Relaxed structures: Fm-3m ScS(100) on Fm-3m Co2FeAl(100)

5 cells of ScS(100) on 4 of Co2FeAl(100), with [031] along [011]; the film is strained by −3.0% and −3.0% in the plane and +0.9% along its normal. The learned potential PET-MAD placed the film on the substrate, for up to three pairs of terminations. DFT then relaxed up to 6 Å on each side of the interface, with the rest of the substrate held and the rest of the film rigid, and the same atoms of each slab alone.

The interface (20 Al, 40 Co, 20 Fe, 25 S and 25 Sc atoms), relaxed in r2SCAN+rVV10:
130
Lattice="7.9814 0 0 0 7.9814 0 0 0 40.32" pbc="T T F"
Al 0 0 7.379
Al 3.991 0 7.379
Fe 1.995 1.995 7.379
Fe 5.986 1.995 7.379
Al 0 3.991 7.379
Al 3.991 3.991 7.379
Fe 1.995 5.986 7.379
Fe 5.986 5.986 7.379
Co 1.995 0 8.79
Co 5.986 0 8.79
Co 0 1.995 8.79
Co 3.991 1.995 8.79
Co 1.995 3.991 8.79
Co 5.986 3.991 8.79
Co 0 5.986 8.79
Co 3.991 5.986 8.79
Fe 0 0 10.201
Fe 3.991 0 10.201
Al 1.995 1.995 10.201
Al 5.986 1.995 10.201
Fe 0 3.991 10.201
Fe 3.991 3.991 10.201
Al 1.995 5.986 10.201
Al 5.986 5.986 10.201
Co 1.995 0 11.612
Co 5.986 0 11.612
Co 0 1.995 11.612
Co 3.991 1.995 11.612
Co 1.995 3.991 11.612
Co 5.986 3.991 11.612
Co 0 5.986 11.612
Co 3.991 5.986 11.612
Al 0 0 13.023
Al 3.991 0 13.023
Fe 1.995 1.995 13.023
Fe 5.986 1.995 13.023
Al 0 3.991 13.023
Al 3.991 3.991 13.023
Fe 1.995 5.986 13.023
Fe 5.986 5.986 13.023
Co 1.995 0 14.433
Co 5.986 0 14.433
Co 0 1.995 14.433
Co 3.991 1.995 14.433
Co 1.995 3.991 14.433
Co 5.986 3.991 14.433
Co 0 5.986 14.433
Co 3.991 5.986 14.433
Fe 3.99 0.001 15.83
Al 1.976 1.991 15.848
Al 5.981 2.014 15.848
Al 2 5.967 15.847
Al 6.005 5.99 15.847
Fe -0.001 0 15.851
Fe 0 3.99 15.865
Fe 3.991 3.991 15.851
Co 6.013 0.024 17.253
Co 3.966 2.026 17.253
Co 7.953 2.009 17.292
Co 1.981 3.963 17.292
Co 6 4.018 17.292
Co 0.026 5.971 17.291
Co 4.016 5.961 17.252
Co 1.967 7.956 17.252
Al 3.989 0.006 18.482
Fe 1.913 1.956 18.705
Fe 5.947 2.076 18.709
Al 3.992 3.996 18.697
Fe 2.033 5.905 18.703
Fe 6.067 6.024 18.708
Al 7.979 7.98 18.697
Al 7.98 3.99 18.812
Co 5.793 0.12 20.058
Co 3.866 1.811 20.059
Co 4.112 6.184 20.051
Co 2.185 7.856 20.053
Co 7.927 1.929 20.163
Co 2.059 3.93 20.158
Co 5.92 4.048 20.166
Co 0.063 6.049 20.162
Sc 0.012 3.984 22.015
S 4.004 7.971 21.962
S 2.469 3.223 22.249
Sc 1.638 0.887 22.327
S 7.238 1.528 22.258
Sc 4.902 2.354 22.329
S 5.541 4.738 22.265
Sc 3.109 5.606 22.324
S 0.77 6.438 22.256
Sc 6.367 7.076 22.326
Sc 4.003 7.971 24.689
Sc 7.205 1.578 24.826
Sc 2.417 3.191 24.823
S 0.014 3.982 24.83
Sc 5.591 4.77 24.829
Sc 0.802 6.386 24.826
S 1.621 0.795 24.903
S 4.807 2.373 24.904
S 3.199 5.589 24.901
S 6.386 7.168 24.903
Sc 1.609 0.79 27.503
S 7.196 1.588 27.503
Sc 4.802 2.386 27.503
S 2.407 3.184 27.503
Sc 0.013 3.982 27.503
S 5.6 4.781 27.503
Sc 3.205 5.579 27.503
S 0.811 6.377 27.503
Sc 6.398 7.175 27.503
S 4.003 7.973 27.503
S 1.607 0.783 30.054
S 4.8 2.38 30.054
S 0.011 3.976 30.054
S 3.204 5.572 30.054
S 6.396 7.168 30.054
Sc 7.196 1.581 30.173
Sc 2.407 3.178 30.173
Sc 5.6 4.774 30.173
Sc 0.811 6.37 30.173
Sc 4.003 7.966 30.173
Sc 1.609 0.784 32.522
Sc 4.801 2.38 32.522
Sc 0.012 3.977 32.522
Sc 3.205 5.573 32.522
Sc 6.398 7.169 32.522
S 7.195 1.582 32.892
S 2.406 3.178 32.892
S 5.599 4.775 32.892
S 0.81 6.371 32.892
S 4.002 7.967 32.892

The strained slab of Fm-3m ScS(100) alone (25 S and 25 Sc atoms), relaxed in r2SCAN+rVV10:
50
Lattice="7.9814 0 0 0 7.9814 0 0 0 24" pbc="T T F"
S 7.196 1.593 6.583
S 2.407 3.19 6.583
S 5.6 4.786 6.583
S 0.811 6.382 6.583
S 4.004 7.979 6.583
Sc 1.609 0.795 6.956
Sc 4.802 2.392 6.956
Sc 0.013 3.988 6.956
Sc 3.206 5.584 6.956
Sc 6.398 7.18 6.956
Sc 7.196 1.595 9.289
Sc 2.407 3.191 9.289
Sc 5.6 4.787 9.289
Sc 0.811 6.383 9.289
Sc 4.004 7.98 9.289
S 1.609 0.796 9.435
S 4.802 2.393 9.435
S 0.013 3.989 9.435
S 3.205 5.585 9.435
S 6.398 7.181 9.435
S 4.004 0.001 12.005
Sc 1.609 0.8 12.005
S 7.196 1.598 12.005
Sc 4.802 2.396 12.005
S 2.407 3.194 12.005
Sc 0.013 3.992 12.005
S 5.6 4.79 12.005
Sc 3.205 5.588 12.005
S 0.811 6.387 12.005
Sc 6.398 7.185 12.005
S 1.607 0.793 14.556
S 4.8 2.389 14.556
S 0.011 3.986 14.556
S 3.204 5.582 14.556
S 6.396 7.178 14.556
Sc 7.196 1.591 14.675
Sc 2.407 3.187 14.675
Sc 5.6 4.783 14.675
Sc 0.811 6.38 14.675
Sc 4.003 7.976 14.675
Sc 1.609 0.794 17.024
Sc 4.801 2.39 17.024
Sc 0.013 3.986 17.024
Sc 3.205 5.583 17.024
Sc 6.398 7.179 17.024
S 7.195 1.592 17.394
S 2.406 3.188 17.394
S 5.599 4.784 17.394
S 0.81 6.38 17.394
S 4.003 7.977 17.394

The interface (20 Al, 40 Co, 20 Fe, 25 S and 25 Sc atoms), relaxed in r2SCAN+rVV10:
130
Lattice="7.9814 0 0 0 7.9814 0 0 0 40.32" pbc="T T F"
Co 1.995 0 7.288
Co 5.986 0 7.288
Co 0 1.995 7.288
Co 3.991 1.995 7.288
Co 1.995 3.991 7.288
Co 5.986 3.991 7.288
Co 0 5.986 7.288
Co 3.991 5.986 7.288
Fe 0 0 8.699
Fe 3.991 0 8.699
Al 1.995 1.995 8.699
Al 5.986 1.995 8.699
Fe 0 3.991 8.699
Fe 3.991 3.991 8.699
Al 1.995 5.986 8.699
Al 5.986 5.986 8.699
Co 1.995 0 10.11
Co 5.986 0 10.11
Co 0 1.995 10.11
Co 3.991 1.995 10.11
Co 1.995 3.991 10.11
Co 5.986 3.991 10.11
Co 0 5.986 10.11
Co 3.991 5.986 10.11
Al 0 0 11.521
Al 3.991 0 11.521
Fe 1.995 1.995 11.521
Fe 5.986 1.995 11.521
Al 0 3.991 11.521
Al 3.991 3.991 11.521
Fe 1.995 5.986 11.521
Fe 5.986 5.986 11.521
Co 1.995 0 12.932
Co 5.986 0 12.932
Co 0 1.995 12.932
Co 3.991 1.995 12.932
Co 1.995 3.991 12.932
Co 5.986 3.991 12.932
Co 0 5.986 12.932
Co 3.991 5.986 12.932
Fe 0 0 14.343
Fe 3.991 0 14.343
Al 1.995 1.995 14.343
Al 5.986 1.995 14.343
Fe 0 3.991 14.343
Fe 3.991 3.991 14.343
Al 1.995 5.986 14.343
Al 5.986 5.986 14.343
Co 0.003 1.997 15.761
Co 3.988 1.993 15.761
Co 1.992 3.993 15.776
Co 5.984 3.994 15.761
Co 0.003 5.99 15.776
Co 3.988 5.982 15.776
Co 2 7.979 15.776
Co 5.988 7.978 15.761
Fe 5.986 1.996 17.129
Fe 1.995 1.995 17.164
Al 0.007 4.009 17.175
Al 3.972 3.998 17.176
Fe 1.996 5.986 17.2
Fe 5.986 5.986 17.165
Al 0.019 7.975 17.175
Al 3.984 7.962 17.176
Co 0.022 2.012 18.573
Co 3.969 1.978 18.575
Co 5.968 4.013 18.574
Co 6.002 7.96 18.574
Co 1.988 4.013 18.699
Co 0.024 5.994 18.695
Co 3.968 5.976 18.705
Co 2.006 7.958 18.701
Al 5.989 1.996 19.854
Fe 4.058 0.069 20
Fe 7.914 0.06 19.993
Al 1.991 1.996 19.996
Fe 4.056 3.919 20
Fe 7.917 3.926 19.992
Al 5.99 5.987 19.996
Al 1.991 5.985 20.12
S 3.632 2.863 22.55
Sc 2.726 0.47 22.559
S 0.336 1.164 22.554
Sc 1.24 3.552 22.555
S 6.823 4.357 22.553
Sc 4.432 5.263 22.553
S 1.982 6.003 22.608
Sc 7.514 6.749 22.561
S 5.123 7.653 22.551
Sc 5.975 2.014 22.73
Sc 0.383 1.202 25.146
Sc 3.584 2.823 25.144
Sc 6.785 4.403 25.145
Sc 5.163 7.604 25.145
S 2.779 0.424 25.212
S 1.188 3.601 25.211
S 4.385 5.208 25.21
Sc 1.984 6.003 25.204
S 7.563 6.799 25.213
S 5.974 2.013 25.269
Sc 2.782 0.417 27.844
S 0.387 1.215 27.844
Sc 5.974 2.013 27.844
S 3.58 2.811 27.844
Sc 1.186 3.609 27.844
S 6.772 4.407 27.844
Sc 4.378 5.205 27.844
S 1.984 6.003 27.844
Sc 7.571 6.802 27.844
S 5.176 7.6 27.844
S 2.78 0.41 30.394
S 5.973 2.006 30.394
S 1.184 3.603 30.394
S 4.376 5.199 30.394
S 7.569 6.795 30.394
Sc 0.387 1.208 30.513
Sc 3.58 2.804 30.513
Sc 6.772 4.401 30.513
Sc 1.984 5.997 30.513
Sc 5.176 7.593 30.513
Sc 2.782 0.411 32.863
Sc 5.974 2.007 32.863
Sc 1.185 3.603 32.863
Sc 4.378 5.2 32.863
Sc 7.57 6.796 32.863
S 0.386 1.209 33.232
S 3.579 2.805 33.232
S 6.772 4.401 33.232
S 1.983 5.997 33.232
S 5.175 7.594 33.232
